Relaxed structures: Pnma Sr3GeO(010) on P3221 SiO2(01-11)

2 cells of Sr3GeO(010) on 3 of SiO2(01-11), with [10-1] along [10-1-1]; the film is strained by +2.6% and −3.9% in the plane and +0.3% along its normal. The learned potential PET-MAD placed the film on the substrate, for up to three pairs of terminations. DFT then relaxed up to 6 Å on each side of the interface, with the rest of the substrate held and the rest of the film rigid, and the same atoms of each slab alone.

The interface (20 Ge, 128 O, 54 Si and 60 Sr atoms), relaxed in r2SCAN+rVV10:
262
Lattice="7.311 6.8404 0 -7.311 6.8404 0 0 0 60.48" pbc="T T F"
O -1.329 5.478 7.87
O 3.545 5.478 7.87
O 1.108 12.318 7.87
O -3.066 3.472 8.669
O 1.808 3.472 8.669
O -0.629 10.313 8.669
Si -2.143 4.816 8.984
Si 2.731 4.816 8.984
Si 0.294 11.656 8.984
O -0.113 1.616 9.134
O -2.55 8.456 9.134
O 2.324 8.456 9.134
Si 1.31 2.265 9.554
Si -1.127 9.106 9.554
Si 3.747 9.106 9.554
O -5.008 7.83 9.683
O -0.134 7.83 9.683
O 4.74 7.83 9.683
O -3.228 5.864 9.773
O 1.646 5.864 9.773
Si -3.504 7.403 9.839
Si 1.37 7.403 9.839
Si 6.244 7.403 9.839
O -0.791 12.705 9.773
O -1.294 4.306 10.342
O 3.58 4.306 10.342
O 1.143 11.146 10.342
O 1.1 2.708 11.115
O -1.337 9.549 11.115
O 3.537 9.549 11.115
O -0.722 0.84 11.785
O -3.159 7.68 11.785
O 1.715 7.68 11.785
Si -1.28 4.703 11.873
Si 3.594 4.703 11.873
Si 1.157 11.543 11.873
O -5.162 5.973 12.157
O -0.288 5.973 12.157
O 4.586 5.973 12.157
Si 0.173 2.236 12.307
Si -2.264 9.077 12.307
Si 2.61 9.077 12.307
O -2.695 5.136 12.508
O 2.179 5.136 12.508
O -0.258 11.976 12.508
O -0.857 3.386 12.736
Si -3.714 6.329 12.727
Si 1.16 6.329 12.727
Si 6.034 6.329 12.727
O -3.294 10.226 12.736
O 1.58 10.226 12.736
O 1.107 1.922 13.563
O -1.33 8.762 13.563
O 3.544 8.762 13.563
O -3.767 6.646 14.303
O 1.107 6.646 14.303
O 5.981 6.646 14.303
Si 1.132 2.183 15.158
Si -1.305 9.024 15.158
Si 3.569 9.024 15.158
O -0.762 5.115 15.306
O 4.112 5.115 15.306
O 1.675 11.955 15.306
O -2.782 3.445 15.479
O 2.092 3.444 15.479
O -0.345 10.285 15.479
Si -4.701 6.402 15.594
Si 0.173 6.402 15.594
Si 5.047 6.402 15.594
O -0.345 2.519 15.709
O -2.782 9.36 15.709
O 2.092 9.36 15.709
O -5.636 7.689 15.881
O -0.762 7.689 15.881
O 4.112 7.689 15.881
Si -1.305 3.78 16.029
Si 3.569 3.78 16.029
Si 1.132 10.621 16.029
O -3.767 6.158 16.884
O 1.107 6.158 16.884
O 5.981 6.158 16.884
O -1.33 4.042 17.625
O 3.544 4.042 17.625
O 1.107 10.882 17.625
Si -3.742 6.419 18.48
Si 1.132 6.419 18.48
Si 6.006 6.419 18.48
O 1.675 2.51 18.628
O -0.762 9.351 18.628
O 4.112 9.351 18.628
O -0.345 0.84 18.8
O -2.782 7.68 18.8
O 2.092 7.68 18.8
Si -2.264 3.797 18.915
Si 2.61 3.797 18.915
Si 0.173 10.638 18.915
O -5.219 6.755 19.03
O -0.345 6.755 19.03
O 4.529 6.755 19.03
O -3.199 5.085 19.202
O 1.675 5.085 19.202
O -0.762 11.925 19.202
Si 1.132 1.176 19.351
Si -1.305 8.016 19.351
Si 3.569 8.016 19.351
O -1.33 3.553 20.206
O 3.544 3.553 20.206
O 1.107 10.393 20.206
O 1.107 1.437 20.946
O -1.33 8.277 20.946
O 3.544 8.277 20.946
Si -1.224 3.899 21.786
Si 3.596 3.867 21.802
Si 1.208 10.734 21.77
O -5.134 5.181 21.913
O 4.588 5.108 22.12
O -0.255 5.168 22.09
O 6.53 6.817 22.069
O -3.103 6.814 22.233
Si 0.192 1.25 22.262
O -2.705 4.215 22.33
Si -2.177 8.129 22.311
Si 2.741 8.155 22.329
O 2.143 4.224 22.392
O 1.803 6.84 22.357
O -0.249 11.069 22.364
O -0.658 2.591 22.539
O -3.156 9.39 22.535
O 1.812 9.462 22.551
Si -3.731 5.406 22.679
Si -1.265 12.27 22.733
Si 1.164 5.434 22.848
O 3.92 8.133 23.447
O -6.19 7.825 23.555
O -1.149 8.076 23.561
O -4.031 5.342 24.249
O 0.973 5.444 24.444
O -1.283 12.367 24.354
Si 3.755 8.189 25.044
Si 1.126 1.216 25.144
Si -1.248 8.083 25.173
O 2.171 8.405 25.311
O 3.996 4.17 25.39
O 2.076 2.452 25.517
Si 5.041 5.387 25.634
O 4.089 6.724 25.648
Si -4.622 5.388 25.729
O -2.758 8.44 25.662
O -0.327 1.401 25.835
Si 0.118 5.38 25.837
O -0.984 6.611 25.76
O -0.249 9.177 25.844
O -0.7 3.985 25.87
O -5.634 6.689 25.86
O 4.58 9.288 25.882
Si -3.783 9.656 26.135
O 1.727 10.933 26.069
Si 1.3 9.363 26.301
Si -1.209 2.619 26.641
O -3.506 5.507 26.833
O -1.627 12.121 27.085
O 0.952 5.614 27.168
O -3.763 9.636 27.734
O 1.704 8.926 27.793
Sr 2.916 6.668 27.883
Sr 0.218 13.383 27.954
Sr -2.872 7.382 28.122
Sr -3.85 3.762 28.316
Ge -1.24 2.239 29.016
Sr -2.156 11.004 29.239
Sr -0.243 5.3 29.328
Sr 2.041 2.22 30.197
Sr 1.355 8.907 30.277
Ge -5.351 5.473 30.412
Ge -1.514 8.438 30.642
Ge 2.381 5.325 30.672
Sr -3.294 3.679 32.469
Sr -3.341 6.94 32.512
Sr 4.005 7.012 32.54
O 2.185 8.821 32.737
O -5.168 8.79 32.763
Sr -3.166 10.406 32.758
O -1.509 5.255 32.984
Sr -6.907 6.987 33.031
Sr 0.286 7.027 33.042
O -1.505 12.225 33.01
Sr 0.322 10.546 33.086
Sr 0.428 3.737 33.189
Ge -1.494 1.885 35.352
Ge -5.128 5.304 35.352
Ge 2.184 5.304 35.352
Sr -1.912 5.426 35.352
Sr 5.399 5.426 35.352
Ge -1.494 8.725 35.352
Sr -4.716 8.824 35.353
Sr 2.594 8.824 35.353
Sr 0.153 3.511 37.577
Sr -6.788 6.932 37.587
Sr 0.523 6.932 37.587
Sr 0.153 10.351 37.577
O -1.492 5.395 37.877
O -5.148 8.814 37.877
O 2.163 8.814 37.877
O -1.492 12.235 37.877
Sr -3.512 3.863 38.165
Sr 3.799 3.863 38.165
Sr -3.132 7.283 38.176
Sr 4.18 7.283 38.176
Sr 1.735 1.966 40.402
Ge -1.487 2.066 40.403
Sr -1.072 5.363 40.403
Ge -5.173 5.482 40.401
Ge 2.138 5.482 40.401
Sr 1.735 8.806 40.402
Ge -1.487 8.906 40.403
Sr -1.072 12.203 40.403
Sr -3.51 3.86 42.637
Sr 3.801 3.86 42.637
Sr -3.134 7.28 42.629
Sr 4.177 7.28 42.629
O -1.494 5.394 42.927
O -5.146 8.815 42.927
O 2.165 8.815 42.927
O -1.494 12.234 42.927
Sr 0.153 3.51 43.225
Sr -6.788 6.933 43.217
Sr 0.523 6.933 43.217
Sr 0.153 10.35 43.225
Ge -1.494 1.885 45.451
Ge -5.128 5.304 45.451
Ge 2.184 5.304 45.451
Sr -1.912 5.426 45.451
Sr 5.399 5.426 45.451
Ge -1.494 8.725 45.451
Sr -4.716 8.824 45.452
Sr 2.594 8.824 45.452
Sr 0.159 3.494 47.652
Sr -6.76 6.931 47.652
Sr 0.551 6.931 47.652
Sr 0.159 10.335 47.652
O -5.193 8.818 47.926
O 2.118 8.818 47.926
O -1.442 5.404 48.014
O -1.442 12.244 48.014
Sr -3.525 3.823 48.335
Sr 3.786 3.823 48.335
Sr -3.179 7.27 48.34
Sr 4.132 7.27 48.34
Ge -5.101 5.537 50.398
Ge 2.21 5.537 50.398
Ge -1.707 2.16 50.502
Sr -0.863 5.356 50.495
Ge -1.707 9 50.502
Sr -0.863 12.196 50.495
Sr 1.35 1.948 50.787
Sr 1.35 8.788 50.787
Sr -3.366 7.256 52.503
Sr 3.945 7.256 52.503
Sr -3.629 3.822 52.59
Sr 3.682 3.822 52.59
O -4.799 8.861 52.799
O 2.512 8.861 52.799

The strained slab of Pnma Sr3GeO(010) alone (20 Ge, 20 O and 60 Sr atoms), relaxed in r2SCAN+rVV10:
100
Lattice="7.311 6.8404 0 -7.311 6.8404 0 0 0 38.4" pbc="T T F"
Sr 0.83 7.396 6.767
O 2.572 8.755 6.79
Sr -4.117 6.251 6.86
O -4.556 8.407 6.868
Sr 4.583 7.849 6.965
Sr -3.103 10.078 6.992
Sr 1.663 1.988 8.901
Ge 2.532 5.48 8.929
Ge -1.068 8.792 9.132
Sr 2.254 9.378 9.052
Sr -0.942 5.203 9.157
Sr -0.764 12.249 9.179
Ge -1.364 2.08 9.499
Ge -5.025 5.585 9.652
Sr -3.011 7.303 11.314
Sr -3.217 10.649 11.288
Sr 4.242 7.206 11.377
Sr -3.158 3.838 11.592
O -1.225 5.464 11.631
O -1.277 12.259 11.641
O -4.918 8.921 11.716
O 2.41 8.897 11.725
Sr 0.665 7.131 11.781
Sr 0.488 3.651 12.035
Sr -6.655 7.119 11.969
Sr 0.493 10.515 12.022
Ge -1.263 1.972 14.196
Ge -4.896 5.391 14.196
Ge 2.415 5.391 14.196
Sr -1.681 5.512 14.196
Sr 5.63 5.512 14.196
Ge -1.263 8.812 14.196
Sr -4.485 8.911 14.197
Sr 2.826 8.911 14.197
Sr 0.384 3.597 16.421
Sr -6.557 7.019 16.43
Sr 0.754 7.019 16.43
Sr 0.384 10.438 16.421
O -1.26 5.481 16.721
O -4.917 8.901 16.721
O 2.394 8.901 16.721
O -1.26 12.322 16.721
Sr -3.281 3.949 17.009
Sr 4.03 3.949 17.009
Sr -2.9 7.37 17.02
Sr 4.411 7.37 17.02
Sr 1.966 2.052 19.245
Ge -1.256 2.152 19.247
Sr -0.841 5.449 19.246
Ge -4.942 5.568 19.245
Ge 2.369 5.568 19.245
Sr 1.966 8.893 19.245
Ge -1.256 8.992 19.247
Sr -0.841 12.29 19.246
Sr -3.279 3.946 21.481
Sr 4.032 3.946 21.481
Sr -2.903 7.367 21.473
Sr 4.408 7.367 21.473
O -1.263 5.48 21.771
O -4.915 8.901 21.77
O 2.396 8.901 21.77
O -1.263 12.321 21.771
Sr 0.384 3.596 22.069
Sr -6.557 7.02 22.06
Sr 0.754 7.02 22.06
Sr 0.384 10.437 22.069
Ge -1.263 1.972 24.295
Ge -4.896 5.391 24.295
Ge 2.415 5.391 24.295
Sr -1.681 5.512 24.295
Sr 5.63 5.512 24.295
Ge -1.263 8.812 24.295
Sr -4.485 8.911 24.296
Sr 2.826 8.911 24.296
Sr 0.39 3.581 26.496
Sr -6.528 7.018 26.496
Sr 0.783 7.018 26.496
Sr 0.39 10.421 26.496
O -4.962 8.904 26.77
O 2.349 8.904 26.77
O -1.211 5.49 26.858
O -1.211 12.331 26.858
Sr -3.294 3.91 27.179
Sr 4.017 3.91 27.179
Sr -2.948 7.357 27.184
Sr 4.363 7.357 27.184
Ge -4.87 5.623 29.242
Ge 2.441 5.623 29.242
Ge -1.476 2.246 29.345
Sr -0.632 5.442 29.338
Ge -1.476 9.087 29.345
Sr -0.632 12.282 29.338
Sr 1.582 2.034 29.631
Sr 1.582 8.875 29.631
Sr -3.135 7.343 31.346
Sr 4.176 7.343 31.346
Sr -3.398 3.909 31.434
Sr 3.914 3.908 31.434
O -4.568 8.947 31.643
O 2.743 8.947 31.643
